Relaxed crystal structures

ErTi2Ga4 (I4/mmm), relaxed in PBE:
{"group": "I4/mmm", "cell": {"a": 6.737, "c": 5.471}, "sites": [["Er", "2a", 0, 0, 0], ["Ti", "4d", 0, 0.5, 0.25], ["Ga", "8h", 0.3024, 0.3024, 0]]}

Ti4Nb3Ga (R-3m), relaxed in PBE:
{"group": "R-3m", "cell": {"a": 4.65, "c": 21.901}, "sites": [["Ga", "3a", 0, 0, 0], ["Ti", "6c", 0, 0, 0.1281], ["Nb", "6c", 0, 0, 0.2516], ["Ti", "6c", 0, 0, 0.3756], ["Nb", "3b", 0, 0, 0.5]]}

Au2TiGa (Fm-3m), relaxed in PBE:
{"group": "Fm-3m", "cell": {"a": 6.483}, "sites": [["Ti", "4a", 0, 0, 0], ["Ga", "4b", 0.5, 0.5, 0.5], ["Au", "8c", 0.25, 0.25, 0.25]]}

ErTi3Bi4 (Fmmm), relaxed in PBE:
{"group": "Fmmm", "cell": {"a": 5.876, "b": 10.365, "c": 24.922}, "sites": [["Er", "8i", 0, 0, 0.1942], ["Ti", "8i", 0, 0, 0.5937], ["Ti", "16j", 0.25, 0.25, 0.0971], ["Bi", "8i", 0, 0, 0.0691], ["Bi", "8h", 0, 0.3305, 0], ["Bi", "16m", 0, 0.3416, 0.1911]]}

Ti6GaPb (P-6m2), relaxed in PBE:
{"group": "P-6m2", "cell": {"a": 5.855, "c": 4.741}, "sites": [["Ga", "1c", "1/3", "2/3", 0], ["Pb", "1f", "2/3", "1/3", 0.5], ["Ti", "3j", 0.8368, 0.1632, 0], ["Ti", "3k", 0.1683, 0.8317, 0.5]]}

Ti6GaSn (P-6m2), relaxed in PBE:
{"group": "P-6m2", "cell": {"a": 5.817, "c": 4.712}, "sites": [["Ga", "1c", "1/3", "2/3", 0], ["Sn", "1f", "2/3", "1/3", 0.5], ["Ti", "3j", 0.8344, 0.1656, 0], ["Ti", "3k", 0.1688, 0.8312, 0.5]]}

Ti15Ga2Sn3 (R3m), relaxed in PBE:
{"group": "R3m", "cell": {"a": 5.836, "c": 35.385}, "sites": [["Ga", "3a", 0, 0, 0], ["Ga", "3a", 0, 0, 0.7334], ["Sn", "3a", 0, 0, 0.1326], ["Sn", "3a", 0, 0, 0.8663], ["Sn", "3a", 0, 0, 0.2664], ["Ti", "9b", 0.5024, 0.4976, 0.0011], ["Ti", "9b", 0.499, 0.501, 0.7313], ["Ti", "9b", 0.5, 0.5, 0.1312], ["Ti", "9b", 0.5031, 0.4969, 0.8663], ["Ti", "9b", 0.4995, 0.5005, 0.2684]]}

Ti15Ga2Sn3 (Cm), relaxed in PBE:
{"group": "Cm", "cell": {"a": 10.187, "b": 5.792, "c": 12.277, "beta": 106.14}, "sites": [["Ga", "2a", 0, 0, 0], ["Ti", "2a", 0.503, 0, 0.0033], ["Ti", "4b", 0.7492, 0.2465, 0.0033], ["Ga", "2a", 0.7329, 0, 0.2002], ["Ti", "2a", 0.226, 0, 0.1937], ["Ti", "4b", 0.9791, 0.2497, 0.1939], ["Sn", "2a", 0.1324, 0, 0.3978], ["Ti", "2a", 0.6352, 0, 0.3936], ["Ti", "4b", 0.8834, 0.2519, 0.3936], ["Sn", "2a", 0.8656, 0, 0.599], ["Ti", "2a", 0.3639, 0, 0.5988], ["Ti", "4b", 0.1113, 0.2566, 0.599], ["Sn", "2a", 0.2674, 0, 0.7992], ["Ti", "2a", 0.7736, 0, 0.8053], ["Ti", "4b", 0.0222, 0.253, 0.8055]]}

Ti6GaSn (P-3m1), relaxed in PBE:
{"group": "P-3m1", "cell": {"a": 5.818, "c": 9.41}, "sites": [["Ti", "6i", 0.1665, 0.8335, 0.131], ["Ti", "6i", 0.1682, 0.8318, 0.6208], ["Ga", "2d", "1/3", "2/3", 0.3765], ["Sn", "2d", "1/3", "2/3", 0.876]]}
